Relaxed point defects in Ti4ON (I41md)

Each is one defect in a periodic cell, named by the atoms that it adds and removes. Nearby atoms may have rearranged, and its site needn't be the most stable one. Unless it was free, the lattice is the bulk crystal's, which may come from another functional.

One interstitial He atom (HeN8O8Ti32), relaxed in r2SCAN with the lattice free:
49
Lattice="-7.0376 0.2723 -5.9468 -0.2695 7.0346 -5.9501 0.2703 -7.0297 -5.9445" pbc="T T T"
Ti -6.898 1.716 -14.893
Ti -5.465 -3.054 -13.433
Ti -4.967 -0.075 -13.429
Ti -2.113 0.333 -13.408
Ti -5.734 3.98 -13.424
Ti -6.631 -5.317 -11.937
Ti -3.206 -1.934 -11.929
N -3.544 0.137 -11.943
Ti -6.848 1.693 -11.912
Ti -3.863 2.208 -11.942
Ti -4.965 -0.07 -10.456
Ti -2.124 0.35 -10.454
O -3.381 -3.385 -10.435
Ti -5.48 -3.065 -10.422
N -0.076 0.031 -10.45
O -3.681 3.688 -10.438
Ti -5.809 3.914 -10.425
He -4.55 5.546 -10.414
Ti -0.239 -1.432 -8.982
Ti -6.849 1.696 -8.973
Ti -3.603 -4.811 -8.934
Ti -3.209 -1.941 -8.947
O -3.544 0.135 -8.943
Ti -3.865 2.211 -8.942
Ti -3.36 5.06 -8.824
Ti -1.301 -3.746 -7.489
N -3.381 -3.389 -7.486
O -0.023 -0.008 -7.463
Ti -1.568 3.282 -7.473
N -3.65 3.637 -7.456
Ti -4.971 -0.075 -7.423
Ti -2.108 0.334 -7.45
Ti -3.101 -1.955 -6.097
O 0.12 -3.517 -5.981
Ti -0.212 -1.437 -5.967
N -3.526 0.128 -5.962
Ti -3.872 2.216 -6
O -0.167 3.515 -5.984
Ti -0.505 5.604 -5.959
Ti -1.319 -3.694 -4.475
N -0.004 -0.014 -4.501
Ti -5.071 0.15 -4.513
Ti -2.083 0.367 -4.512
Ti -1.583 3.304 -4.482
N 0.122 -3.521 -3.005
Ti -0.215 -1.442 -3.019
O -3.531 0.116 -3.037
N -0.168 3.513 -3.008
O -0.029 -0.006 -1.52

One N vacancy (N11O12Ti48), relaxed in r2SCAN:
71
Lattice="-6.9844 6.9844 0 10.4766 -10.4766 -9.0268 -27.9375 13.9687 12.0358" pbc="T T T"
O 6.984 -6.984 -7.536
Ti 3.504 -4.947 -5.966
O 0.03 -3.495 -6.034
Ti 0.005 -1.435 -6.026
Ti -1.435 -3.482 -4.517
Ti 1.449 -3.507 -4.534
Ti -4.932 0.022 -4.543
Ti -2.058 -0.002 -4.547
N -0.001 0.001 -4.55
Ti 0.014 -1.451 -3.058
N 0.002 -3.501 -3.044
Ti -3.499 -2.061 -3.01
O -3.493 -0.01 -3.018
Ti -6.992 1.437 -3.041
Ti -3.484 2.047 -2.995
O -0.001 0.001 -1.571
O -6.981 0.001 -1.515
Ti -4.927 0.005 -1.505
Ti -2.047 -0.014 -1.487
N -10.476 3.491 -1.529
Ti -8.421 3.515 -1.542
Ti -5.55 3.5 -1.538
Ti -6.974 5.548 -0.087
N -3.466 -0.003 -0.015
Ti -6.993 1.436 0.002
Ti -10.472 2.056 -0.033
Ti -3.494 2.053 -0.03
O -13.969 3.504 -0.007
O -6.986 3.492 -0.004
Ti -10.498 4.928 -0.03
Ti -13.958 5.553 -0.002
Ti -15.416 3.509 1.521
Ti -12.534 3.483 1.505
O -10.474 3.491 1.495
Ti -8.414 3.508 1.504
Ti -5.56 3.493 1.503
Ti -18.894 6.98 1.47
Ti -16.022 6.958 1.468
N -13.958 6.983 1.48
Ti -11.903 6.993 1.474
Ti -8.965 6.968 1.455
Ti -17.472 4.931 2.923
N -13.996 3.496 2.993
N -6.987 3.484 2.98
Ti -10.494 4.927 3.002
Ti -13.946 5.548 2.979
O -17.459 6.986 3.005
Ti -20.953 8.424 2.979
Ti -13.975 8.42 2.974
Ti -17.455 9.042 3.009
Ti -18.886 6.984 4.514
Ti -16.033 6.969 4.512
O -13.974 6.987 4.499
Ti -22.464 10.494 4.465
Ti -19.527 10.47 4.482
N -17.472 10.481 4.487
N -17.459 6.993 5.989
Ti -20.956 8.421 6.01
Ti -17.453 9.044 5.981
O -20.982 10.481 6.001
Ti -20.935 12.537 6.01
Ti -24.457 11.932 6.071
Ti -22.398 10.491 7.5
Ti -19.515 10.472 7.519
Ti -25.881 13.971 7.488
Ti -23.007 13.951 7.494
O -24.444 10.477 7.554
N -20.953 10.486 8.993
Ti -24.454 11.924 9.041
Ti -27.95 15.42 8.978
N -31.428 17.461 10.518
